Relaxed structures from a DFT study of the reaction H2(g) + Cl* → H* + HCl(g) (exchange with a surface group; the two bonds swap partners) at a surface Si atom on Cl-covered Si0.75Ge0.25(001)-2×1, strained to the lattice of Si (−1.0%)

They can include metastable forms and reference structures, such as a clean host or a free molecule. Learned potentials proposed many of the starting structures, and made any amorphous part.

A slab (Cl16Ge27H32Si85), relaxed in r2SCAN+rVV10 with the first 64 atoms held:
160
Lattice="15.3748 0 0 0 15.3748 0 0 0 30" pbc="T T F"
H 1.922 0.796 6.033
H 5.766 0.796 6.033
H 9.609 0.796 6.033
H 13.453 0.758 6
H 1.922 3.047 6.033
H 5.766 3.047 6.033
H 9.609 3.047 6.033
H 13.453 3.085 6
H 1.922 4.64 6.033
H 5.766 4.64 6.033
H 9.609 4.602 6
H 13.453 4.602 6
H 1.922 6.891 6.033
H 5.766 6.891 6.033
H 9.609 6.929 6
H 13.453 6.929 6
H 1.922 8.446 6
H 5.766 8.483 6.033
H 9.609 8.483 6.033
H 13.453 8.483 6.033
H 5.766 10.735 6.033
H 9.609 10.735 6.033
H 13.453 10.735 6.033
H 1.922 10.773 6
H 1.922 12.327 6.033
H 5.766 12.327 6.033
H 9.609 12.327 6.033
H 13.453 12.327 6.033
H 1.922 14.579 6.033
H 5.766 14.579 6.033
H 9.609 14.579 6.033
H 13.453 14.579 6.033
Si 1.922 1.922 7.009
Si 5.766 1.922 7.009
Si 9.609 1.922 7.009
Ge 13.453 1.922 7.009
Si 1.922 5.766 7.009
Si 5.766 5.766 7.009
Ge 9.609 5.766 7.009
Ge 13.453 5.766 7.009
Ge 1.922 9.609 7.009
Si 5.766 9.609 7.009
Si 9.609 9.609 7.009
Si 13.453 9.609 7.009
Si 1.922 13.453 7.009
Si 5.766 13.453 7.009
Si 9.609 13.453 7.009
Si 13.453 13.453 7.009
Si 0 1.922 8.391
Ge 3.844 1.922 8.391
Si 7.687 1.922 8.391
Si 11.531 1.922 8.391
Ge 0 5.766 8.391
Si 3.844 5.766 8.391
Si 7.687 5.766 8.391
Si 11.531 5.766 8.391
Si 0 9.609 8.391
Si 3.844 9.609 8.391
Si 7.687 9.609 8.391
Si 11.531 9.609 8.391
Ge 0 13.453 8.391
Ge 3.844 13.453 8.391
Si 7.687 13.453 8.391
Si 11.531 13.453 8.391
Si 7.637 3.847 9.739
Si 11.574 3.844 9.74
Si 7.686 11.529 9.741
Si 11.543 11.531 9.742
Si 7.663 0 9.759
Ge 11.561 -0.001 9.794
Si 15.349 0.025 9.779
Si 15.346 3.819 9.775
Si 3.855 3.869 9.77
Si 0.006 7.713 9.763
Si 3.861 7.69 9.751
Ge 7.655 7.686 9.793
Ge 11.544 7.688 9.78
Si 3.853 11.508 9.764
Si 15.372 11.505 9.766
Ge 3.87 15.371 9.843
Si 1.883 0.006 11.115
Si 1.912 3.846 11.068
Ge 9.604 3.846 11.069
Si 1.931 7.69 11.067
Si 9.608 7.694 11.13
Si 1.926 11.523 11.074
Si 9.613 11.529 11.056
Si 9.579 15.371 11.09
Si 13.485 0.009 11.235
Si 5.757 3.85 11.17
Si 13.446 3.81 11.191
Si 5.724 7.688 11.201
Ge 13.496 7.713 11.24
Ge 13.456 11.533 11.212
Ge 5.776 11.551 11.204
Si 5.81 15.353 11.235
Si 1.907 1.94 12.412
Si 9.605 1.902 12.428
Si 1.902 5.766 12.398
Si 9.62 5.779 12.444
Si 1.921 9.603 12.408
Si 9.627 9.628 12.42
Si 1.921 13.444 12.413
Si 9.594 13.443 12.391
Ge 5.743 1.934 12.618
Si 13.424 1.922 12.616
Ge 5.73 5.762 12.624
Si 13.488 13.477 12.623
Ge 13.463 5.723 12.658
Ge 5.773 9.584 12.664
Si 13.46 9.627 12.68
Si 5.792 13.47 12.654
Ge 0.055 1.944 13.934
Si 11.436 1.919 13.892
Si 3.717 1.966 13.892
Si 0.118 5.763 13.926
Si 3.703 5.763 13.899
Si 11.432 5.769 13.928
Si 0.1 9.608 13.904
Si 3.728 9.566 13.911
Si 7.821 9.619 13.923
Si 11.448 9.609 13.913
Si 0.095 13.44 13.902
Si 7.798 13.434 13.905
Si 3.769 13.457 13.874
Ge 11.461 13.455 13.901
Ge 7.773 1.886 13.963
Ge 7.775 5.814 13.963
Ge 3.115 0.011 15.122
Si 10.827 0.019 15.142
Si 10.906 3.838 15.148
Si 3.138 3.859 15.138
Si 0.704 7.693 15.131
Si 3.115 7.669 15.135
Si 10.848 7.695 15.144
Si 0.663 11.526 15.137
Ge 3.118 11.526 15.129
Si 8.408 11.532 15.134
Si 10.821 11.512 15.141
Si 0.664 15.35 15.146
Ge 8.459 3.846 15.222
Si 0.732 3.873 15.176
Si 8.437 7.746 15.182
Si 8.418 15.316 15.167
Cl 11.697 3.819 17.043
Cl 3.915 3.853 17.038
Cl 3.883 0.013 17.142
Cl 11.552 0.019 17.065
Cl 0.058 3.882 17.117
Cl 3.845 7.664 17.055
Cl 11.586 7.701 17.065
Cl 15.362 7.7 17.059
Cl 7.746 7.76 17.116
Cl 7.691 11.54 17.06
Cl 11.518 11.529 17.075
Cl 15.315 11.52 17.057
Cl 7.728 15.294 17.099
Cl 15.339 15.336 17.075
Cl 3.868 11.537 17.156
Cl 7.776 3.844 17.271

A slab (Cl16Ge27H34Si85), relaxed in r2SCAN+rVV10 with the first 64 atoms held:
162
Lattice="15.3748 0 0 0 15.3748 0 0 0 30" pbc="T T F"
H 1.922 0.796 6.033
H 5.766 0.796 6.033
H 9.609 0.796 6.033
H 13.453 0.758 6
H 1.922 3.047 6.033
H 5.766 3.047 6.033
H 9.609 3.047 6.033
H 13.453 3.085 6
H 1.922 4.64 6.033
H 5.766 4.64 6.033
H 9.609 4.602 6
H 13.453 4.602 6
H 1.922 6.891 6.033
H 5.766 6.891 6.033
H 9.609 6.929 6
H 13.453 6.929 6
H 1.922 8.446 6
H 5.766 8.483 6.033
H 9.609 8.483 6.033
H 13.453 8.483 6.033
H 5.766 10.735 6.033
H 9.609 10.735 6.033
H 13.453 10.735 6.033
H 1.922 10.773 6
H 1.922 12.327 6.033
H 5.766 12.327 6.033
H 9.609 12.327 6.033
H 13.453 12.327 6.033
H 1.922 14.579 6.033
H 5.766 14.579 6.033
H 9.609 14.579 6.033
H 13.453 14.579 6.033
Si 1.922 1.922 7.009
Si 5.766 1.922 7.009
Si 9.609 1.922 7.009
Ge 13.453 1.922 7.009
Si 1.922 5.766 7.009
Si 5.766 5.766 7.009
Ge 9.609 5.766 7.009
Ge 13.453 5.766 7.009
Ge 1.922 9.609 7.009
Si 5.766 9.609 7.009
Si 9.609 9.609 7.009
Si 13.453 9.609 7.009
Si 1.922 13.453 7.009
Si 5.766 13.453 7.009
Si 9.609 13.453 7.009
Si 13.453 13.453 7.009
Si 0 1.922 8.391
Ge 3.844 1.922 8.391
Si 7.687 1.922 8.391
Si 11.531 1.922 8.391
Ge 0 5.766 8.391
Si 3.844 5.766 8.391
Si 7.687 5.766 8.391
Si 11.531 5.766 8.391
Si 0 9.609 8.391
Si 3.844 9.609 8.391
Si 7.687 9.609 8.391
Si 11.531 9.609 8.391
Ge 0 13.453 8.391
Ge 3.844 13.453 8.391
Si 7.687 13.453 8.391
Si 11.531 13.453 8.391
Si 7.637 3.847 9.739
Si 11.574 3.844 9.74
Si 7.686 11.529 9.741
Si 11.543 11.53 9.743
Si 7.663 0 9.759
Ge 11.561 -0.001 9.794
Si 15.349 0.025 9.779
Si 15.346 3.819 9.775
Si 3.855 3.868 9.77
Si 0.006 7.713 9.763
Si 3.861 7.69 9.751
Ge 7.656 7.686 9.793
Ge 11.544 7.688 9.78
Si 3.853 11.508 9.764
Si 15.372 11.505 9.766
Ge 3.87 15.371 9.843
Si 1.883 0.006 11.115
Si 1.912 3.845 11.067
Ge 9.603 3.845 11.069
Si 1.931 7.689 11.067
Si 9.608 7.694 11.13
Si 1.926 11.522 11.074
Si 9.613 11.529 11.056
Si 9.579 15.371 11.09
Si 13.485 0.009 11.235
Si 5.757 3.85 11.17
Si 13.446 3.809 11.191
Si 5.725 7.688 11.201
Ge 13.496 7.713 11.24
Ge 13.456 11.533 11.212
Ge 5.776 11.55 11.204
Si 5.81 15.352 11.235
Si 1.906 1.94 12.413
Si 9.605 1.902 12.428
Si 1.902 5.765 12.398
Si 9.62 5.779 12.444
Si 1.921 9.603 12.408
Si 9.627 9.628 12.42
Si 1.921 13.444 12.413
Si 9.594 13.443 12.392
Ge 5.743 1.933 12.618
Si 13.424 1.922 12.617
Ge 5.73 5.762 12.624
Si 13.489 13.477 12.623
Ge 13.463 5.723 12.658
Ge 5.774 9.584 12.664
Si 13.46 9.627 12.68
Si 5.792 13.469 12.654
Ge 0.055 1.944 13.935
Si 11.436 1.919 13.892
Si 3.718 1.966 13.891
Si 0.118 5.762 13.927
Si 3.703 5.763 13.899
Si 11.432 5.768 13.927
Si 0.1 9.608 13.904
Si 3.728 9.567 13.91
Si 7.821 9.62 13.923
Si 11.449 9.61 13.914
Si 0.095 13.44 13.903
Si 7.798 13.435 13.906
Si 3.769 13.457 13.873
Ge 11.461 13.456 13.901
Ge 7.773 1.887 13.963
Ge 7.775 5.813 13.963
Ge 3.116 0.011 15.122
Si 10.827 0.019 15.142
Si 10.906 3.838 15.148
Si 3.138 3.858 15.138
Si 0.704 7.692 15.131
Si 3.115 7.67 15.134
Si 10.848 7.695 15.144
Si 0.664 11.526 15.137
Ge 3.119 11.526 15.128
Si 8.409 11.533 15.134
Si 10.822 11.513 15.141
Si 0.665 15.35 15.146
Ge 8.459 3.846 15.222
Si 0.733 3.873 15.177
Si 8.438 7.745 15.182
Si 8.418 15.317 15.167
Cl 11.697 3.819 17.043
Cl 3.916 3.853 17.038
Cl 3.887 0.012 17.141
Cl 11.555 0.018 17.065
Cl 0.06 3.881 17.119
Cl 3.846 7.664 17.054
Cl 11.587 7.701 17.064
Cl 15.359 7.699 17.058
Cl 7.747 7.759 17.115
Cl 7.693 11.54 17.06
Cl 11.52 11.53 17.075
Cl 15.318 11.519 17.059
Cl 7.728 15.295 17.099
Cl 15.341 15.337 17.075
Cl 3.868 11.536 17.155
Cl 7.775 3.844 17.272
H 13.263 13.089 22.511
H 13.512 13.788 22.505

A slab (Cl16Ge27H34Si85), relaxed in r2SCAN+rVV10 with the first 64 atoms held:
162
Lattice="15.3748 0 0 0 15.3748 0 0 0 30" pbc="T T F"
H 1.922 0.796 6.033
H 5.766 0.796 6.033
H 9.609 0.796 6.033
H 13.453 0.758 6
H 1.922 3.047 6.033
H 5.766 3.047 6.033
H 9.609 3.047 6.033
H 13.453 3.085 6
H 1.922 4.64 6.033
H 5.766 4.64 6.033
H 9.609 4.602 6
H 13.453 4.602 6
H 1.922 6.891 6.033
H 5.766 6.891 6.033
H 9.609 6.929 6
H 13.453 6.929 6
H 1.922 8.446 6
H 5.766 8.483 6.033
H 9.609 8.483 6.033
H 13.453 8.483 6.033
H 5.766 10.735 6.033
H 9.609 10.735 6.033
H 13.453 10.735 6.033
H 1.922 10.773 6
H 1.922 12.327 6.033
H 5.766 12.327 6.033
H 9.609 12.327 6.033
H 13.453 12.327 6.033
H 1.922 14.579 6.033
H 5.766 14.579 6.033
H 9.609 14.579 6.033
H 13.453 14.579 6.033
Si 1.922 1.922 7.009
Si 5.766 1.922 7.009
Si 9.609 1.922 7.009
Ge 13.453 1.922 7.009
Si 1.922 5.766 7.009
Si 5.766 5.766 7.009
Ge 9.609 5.766 7.009
Ge 13.453 5.766 7.009
Ge 1.922 9.609 7.009
Si 5.766 9.609 7.009
Si 9.609 9.609 7.009
Si 13.453 9.609 7.009
Si 1.922 13.453 7.009
Si 5.766 13.453 7.009
Si 9.609 13.453 7.009
Si 13.453 13.453 7.009
Si 0 1.922 8.391
Ge 3.844 1.922 8.391
Si 7.687 1.922 8.391
Si 11.531 1.922 8.391
Ge 0 5.766 8.391
Si 3.844 5.766 8.391
Si 7.687 5.766 8.391
Si 11.531 5.766 8.391
Si 0 9.609 8.391
Si 3.844 9.609 8.391
Si 7.687 9.609 8.391
Si 11.531 9.609 8.391
Ge 0 13.453 8.391
Ge 3.844 13.453 8.391
Si 7.687 13.453 8.391
Si 11.531 13.453 8.391
Si 7.637 3.847 9.739
Si 11.574 3.843 9.74
Si 7.685 11.529 9.741
Si 11.543 11.53 9.743
Si 7.663 0 9.759
Ge 11.561 -0.001 9.794
Si 15.35 0.025 9.779
Si 15.346 3.818 9.775
Si 3.855 3.868 9.77
Si 0.006 7.713 9.763
Si 3.861 7.69 9.751
Ge 7.655 7.686 9.793
Ge 11.544 7.688 9.78
Si 3.853 11.508 9.764
Si 15.372 11.505 9.766
Ge 3.87 15.371 9.843
Si 1.883 0.006 11.115
Si 1.912 3.845 11.067
Ge 9.604 3.845 11.069
Si 1.931 7.69 11.067
Si 9.608 7.693 11.13
Si 1.926 11.522 11.074
Si 9.613 11.529 11.056
Si 9.579 15.371 11.09
Si 13.485 0.009 11.235
Si 5.757 3.85 11.171
Si 13.447 3.809 11.191
Si 5.725 7.688 11.201
Ge 13.496 7.712 11.24
Ge 13.456 11.533 11.212
Ge 5.776 11.551 11.204
Si 5.81 15.353 11.235
Si 1.906 1.94 12.413
Si 9.605 1.902 12.428
Si 1.902 5.765 12.398
Si 9.621 5.779 12.444
Si 1.922 9.603 12.408
Si 9.627 9.628 12.42
Si 1.921 13.443 12.413
Si 9.594 13.443 12.391
Ge 5.743 1.933 12.618
Si 13.424 1.921 12.617
Ge 5.729 5.762 12.624
Si 13.489 13.476 12.623
Ge 13.463 5.722 12.658
Ge 5.774 9.584 12.664
Si 13.46 9.627 12.68
Si 5.792 13.47 12.655
Ge 0.055 1.944 13.936
Si 11.436 1.919 13.892
Si 3.717 1.966 13.892
Si 0.119 5.763 13.926
Si 3.703 5.763 13.899
Si 11.432 5.768 13.928
Si 0.101 9.608 13.904
Si 3.728 9.566 13.91
Si 7.821 9.619 13.924
Si 11.449 9.61 13.912
Si 0.095 13.44 13.903
Si 7.798 13.434 13.906
Si 3.769 13.457 13.873
Ge 11.461 13.455 13.9
Ge 7.773 1.886 13.963
Ge 7.775 5.814 13.963
Ge 3.116 0.011 15.122
Si 10.828 0.019 15.141
Si 10.906 3.838 15.149
Si 3.138 3.858 15.138
Si 0.705 7.693 15.131
Si 3.116 7.669 15.134
Si 10.85 7.696 15.143
Si 0.665 11.526 15.137
Ge 3.119 11.525 15.128
Si 8.409 11.532 15.136
Si 10.822 11.512 15.141
Si 0.664 15.35 15.147
Ge 8.459 3.846 15.221
Si 0.733 3.873 15.177
Si 8.44 7.745 15.182
Si 8.419 15.316 15.167
Cl 11.696 3.819 17.044
Cl 3.915 3.852 17.039
Cl 3.885 0.012 17.141
Cl 11.554 0.019 17.064
Cl 0.058 3.883 17.118
Cl 3.849 7.663 17.054
Cl 11.591 7.703 17.062
Cl 15.363 7.699 17.059
Cl 7.751 7.757 17.117
Cl 7.692 11.539 17.061
Cl 11.52 11.53 17.075
Cl 15.32 11.519 17.059
Cl 7.73 15.295 17.099
Cl 15.342 15.337 17.077
Cl 3.87 11.536 17.154
Cl 7.768 3.84 17.269
H 9.488 5.745 19.348
H 10.147 5.786 19.686

A slab (Cl16Ge27H34Si85), relaxed in r2SCAN+rVV10 with the first 64 atoms held:
162
Lattice="15.3748 0 0 0 15.3748 0 0 0 30" pbc="T T F"
H 1.922 0.796 6.033
H 5.766 0.796 6.033
H 9.609 0.796 6.033
H 13.453 0.758 6
H 1.922 3.047 6.033
H 5.766 3.047 6.033
H 9.609 3.047 6.033
H 13.453 3.085 6
H 1.922 4.64 6.033
H 5.766 4.64 6.033
H 9.609 4.602 6
H 13.453 4.602 6
H 1.922 6.891 6.033
H 5.766 6.891 6.033
H 9.609 6.929 6
H 13.453 6.929 6
H 1.922 8.446 6
H 5.766 8.483 6.033
H 9.609 8.483 6.033
H 13.453 8.483 6.033
H 5.766 10.735 6.033
H 9.609 10.735 6.033
H 13.453 10.735 6.033
H 1.922 10.773 6
H 1.922 12.327 6.033
H 5.766 12.327 6.033
H 9.609 12.327 6.033
H 13.453 12.327 6.033
H 1.922 14.579 6.033
H 5.766 14.579 6.033
H 9.609 14.579 6.033
H 13.453 14.579 6.033
Si 1.922 1.922 7.009
Si 5.766 1.922 7.009
Si 9.609 1.922 7.009
Ge 13.453 1.922 7.009
Si 1.922 5.766 7.009
Si 5.766 5.766 7.009
Ge 9.609 5.766 7.009
Ge 13.453 5.766 7.009
Ge 1.922 9.609 7.009
Si 5.766 9.609 7.009
Si 9.609 9.609 7.009
Si 13.453 9.609 7.009
Si 1.922 13.453 7.009
Si 5.766 13.453 7.009
Si 9.609 13.453 7.009
Si 13.453 13.453 7.009
Si 0 1.922 8.391
Ge 3.844 1.922 8.391
Si 7.687 1.922 8.391
Si 11.531 1.922 8.391
Ge 0 5.766 8.391
Si 3.844 5.766 8.391
Si 7.687 5.766 8.391
Si 11.531 5.766 8.391
Si 0 9.609 8.391
Si 3.844 9.609 8.391
Si 7.687 9.609 8.391
Si 11.531 9.609 8.391
Ge 0 13.453 8.391
Ge 3.844 13.453 8.391
Si 7.687 13.453 8.391
Si 11.531 13.453 8.391
Si 7.634 3.848 9.742
Si 11.571 3.842 9.736
Si 7.682 11.528 9.744
Si 11.539 11.532 9.739
Si 7.662 0 9.759
Ge 11.561 -0.001 9.793
Si 15.35 0.025 9.779
Si 15.35 3.817 9.772
Si 3.858 3.87 9.773
Si 0.008 7.713 9.762
Si 3.863 7.69 9.754
Ge 7.653 7.686 9.796
Ge 11.543 7.688 9.778
Si 0.001 11.507 9.762
Si 3.855 11.507 9.766
Ge 3.87 15.371 9.844
Si 1.883 0.007 11.116
Si 1.915 3.846 11.068
Ge 9.603 3.844 11.067
Si 1.931 7.69 11.068
Si 9.608 7.693 11.13
Si 1.928 11.523 11.074
Si 9.611 11.529 11.055
Si 9.578 15.371 11.091
Si 13.485 0.009 11.233
Si 13.447 3.8 11.177
Si 5.756 3.858 11.182
Si 5.724 7.688 11.211
Ge 13.496 7.712 11.234
Ge 5.775 11.543 11.215
Ge 13.455 11.543 11.197
Si 5.81 15.353 11.238
Si 1.907 1.941 12.413
Si 9.605 1.901 12.427
Si 1.903 5.766 12.4
Si 9.625 5.777 12.442
Si 1.92 9.604 12.409
Si 9.628 9.628 12.42
Si 1.921 13.443 12.413
Si 9.593 13.442 12.392
Ge 5.743 1.935 12.622
Si 13.425 1.92 12.613
Ge 13.463 5.709 12.633
Ge 5.73 5.77 12.65
Si 13.488 13.477 12.619
Ge 5.771 9.577 12.689
Si 13.458 9.641 12.655
Si 5.792 13.468 12.657
Ge 0.054 1.944 13.934
Si 11.439 1.917 13.889
Si 3.716 1.968 13.894
Si 0.103 5.751 13.907
Si 3.688 5.777 13.922
Si 11.448 5.757 13.91
Si 0.084 9.622 13.885
Si 3.708 9.555 13.932
Si 7.837 9.608 13.94
Si 11.463 9.621 13.896
Si 0.093 13.441 13.902
Si 7.799 13.432 13.909
Si 3.768 13.457 13.875
Ge 11.462 13.455 13.898
Ge 7.775 1.886 13.966
Ge 7.797 5.821 13.978
Ge 3.114 0.012 15.122
Si 10.83 0.018 15.139
Si 10.916 3.837 15.146
Si 3.131 3.859 15.142
Si 0.627 7.693 15.102
H 5.776 7.678 15.081
Si 10.917 7.694 15.118
Si 0.657 11.527 15.137
Ge 3.111 11.527 15.131
Si 8.415 11.531 15.138
Si 10.828 11.512 15.14
Si 0.663 15.35 15.146
Ge 8.469 3.843 15.224
Si 0.726 3.874 15.176
Si 3.019 7.671 15.159
Si 8.526 7.744 15.196
Si 8.421 15.315 15.168
H 5.764 7.775 15.821
Cl 11.712 3.821 17.039
Cl 3.912 3.852 17.041
Cl 11.675 7.699 17.029
Cl 15.25 7.7 17.015
Cl 3.883 0.011 17.142
Cl 11.558 0.018 17.062
Cl 0.052 3.89 17.117
Cl 7.696 11.539 17.064
Cl 11.529 11.524 17.073
Cl 15.31 11.515 17.057
Cl 7.734 15.294 17.101
Cl 15.34 15.337 17.075
Cl 3.523 7.661 17.157
Cl 8.02 7.758 17.192
Cl 3.867 11.535 17.156
Cl 7.779 3.843 17.272

A slab (Cl15Ge27H33Si85), relaxed in r2SCAN+rVV10 with the first 64 atoms held:
160
Lattice="15.3748 0 0 0 15.3748 0 0 0 30" pbc="T T F"
H 1.922 0.796 6.033
H 5.766 0.796 6.033
H 9.609 0.796 6.033
H 13.453 0.758 6
H 1.922 3.047 6.033
H 5.766 3.047 6.033
H 9.609 3.047 6.033
H 13.453 3.085 6
H 1.922 4.64 6.033
H 5.766 4.64 6.033
H 9.609 4.602 6
H 13.453 4.602 6
H 1.922 6.891 6.033
H 5.766 6.891 6.033
H 9.609 6.929 6
H 13.453 6.929 6
H 1.922 8.446 6
H 5.766 8.483 6.033
H 9.609 8.483 6.033
H 13.453 8.483 6.033
H 5.766 10.735 6.033
H 9.609 10.735 6.033
H 13.453 10.735 6.033
H 1.922 10.773 6
H 1.922 12.327 6.033
H 5.766 12.327 6.033
H 9.609 12.327 6.033
H 13.453 12.327 6.033
H 1.922 14.579 6.033
H 5.766 14.579 6.033
H 9.609 14.579 6.033
H 13.453 14.579 6.033
Si 1.922 1.922 7.009
Si 5.766 1.922 7.009
Si 9.609 1.922 7.009
Ge 13.453 1.922 7.009
Si 1.922 5.766 7.009
Si 5.766 5.766 7.009
Ge 9.609 5.766 7.009
Ge 13.453 5.766 7.009
Ge 1.922 9.609 7.009
Si 5.766 9.609 7.009
Si 9.609 9.609 7.009
Si 13.453 9.609 7.009
Si 1.922 13.453 7.009
Si 5.766 13.453 7.009
Si 9.609 13.453 7.009
Si 13.453 13.453 7.009
Si 0 1.922 8.391
Ge 3.844 1.922 8.391
Si 7.687 1.922 8.391
Si 11.531 1.922 8.391
Ge 0 5.766 8.391
Si 3.844 5.766 8.391
Si 7.687 5.766 8.391
Si 11.531 5.766 8.391
Si 0 9.609 8.391
Si 3.844 9.609 8.391
Si 7.687 9.609 8.391
Si 11.531 9.609 8.391
Ge 0 13.453 8.391
Ge 3.844 13.453 8.391
Si 7.687 13.453 8.391
Si 11.531 13.453 8.391
Si 7.638 3.846 9.738
Si 11.574 3.843 9.741
Si 7.686 11.53 9.74
Si 11.544 11.531 9.742
Si 7.662 0 9.759
Ge 11.559 -0.001 9.795
Si 15.349 0.025 9.779
Si 15.345 3.819 9.776
Si 3.856 3.869 9.771
Si 0.006 7.713 9.763
Si 3.861 7.69 9.751
Ge 7.656 7.686 9.792
Ge 11.546 7.688 9.779
Si 3.854 11.508 9.764
Si 15.372 11.505 9.766
Ge 3.87 15.371 9.843
Si 1.882 0.007 11.115
Si 1.912 3.846 11.067
Ge 9.603 3.844 11.069
Si 1.931 7.69 11.066
Si 9.61 7.693 11.127
Si 1.926 11.523 11.074
Si 9.614 11.53 11.054
Si 9.576 15.371 11.094
Si 13.484 0.009 11.235
Si 13.446 3.812 11.194
Si 5.759 3.85 11.171
Si 5.725 7.688 11.199
Ge 13.496 7.713 11.24
Ge 13.456 11.531 11.215
Ge 5.778 11.55 11.204
Si 5.81 15.353 11.236
Si 1.905 1.94 12.412
Si 9.601 1.902 12.431
Si 1.901 5.766 12.398
Si 9.619 5.778 12.439
Si 1.921 9.603 12.407
Si 9.628 9.628 12.412
Si 1.92 13.444 12.413
Si 9.591 13.441 12.394
Ge 5.743 1.933 12.619
Si 13.423 1.922 12.617
Ge 5.735 5.764 12.624
Si 13.488 13.477 12.623
Ge 13.46 5.727 12.663
Ge 5.78 9.584 12.662
Si 13.458 9.624 12.683
Si 5.792 13.469 12.655
Ge 0.054 1.944 13.935
Si 11.435 1.919 13.893
Si 3.716 1.966 13.89
Si 0.119 5.765 13.929
Si 3.706 5.762 13.894
Si 11.425 5.773 13.929
Si 0.101 9.606 13.906
Si 3.732 9.568 13.904
Si 7.83 9.606 13.918
Si 11.443 9.606 13.912
Si 0.094 13.44 13.903
Si 7.795 13.431 13.913
Si 3.769 13.457 13.872
Ge 11.46 13.455 13.9
Ge 7.769 1.886 13.971
Ge 7.782 5.824 13.962
Ge 3.115 0.011 15.121
Si 10.828 0.019 15.142
Si 10.904 3.839 15.145
Si 3.138 3.859 15.136
Si 0.714 7.693 15.136
Si 3.126 7.67 15.127
Si 10.83 7.697 15.15
Si 0.664 11.526 15.136
Ge 3.119 11.525 15.125
Si 8.408 11.52 15.128
Si 10.821 11.511 15.138
Si 0.664 15.35 15.147
Si 0.732 3.873 15.176
Ge 8.457 3.854 15.216
Si 8.427 7.748 15.207
Si 8.419 15.314 15.171
H 7.909 7.765 16.6
Cl 11.694 3.82 17.042
Cl 3.915 3.853 17.037
Cl 3.892 7.666 17.037
Cl 3.887 0.014 17.14
Cl 11.556 0.018 17.064
Cl 0.059 3.881 17.118
Cl 0.009 7.7 17.069
Cl 11.616 7.703 17.056
Cl 7.696 11.469 17.059
Cl 11.518 11.528 17.073
Cl 15.319 11.52 17.059
Cl 7.735 15.285 17.106
Cl 15.342 15.336 17.076
Cl 3.869 11.537 17.153
Cl 7.777 3.912 17.269
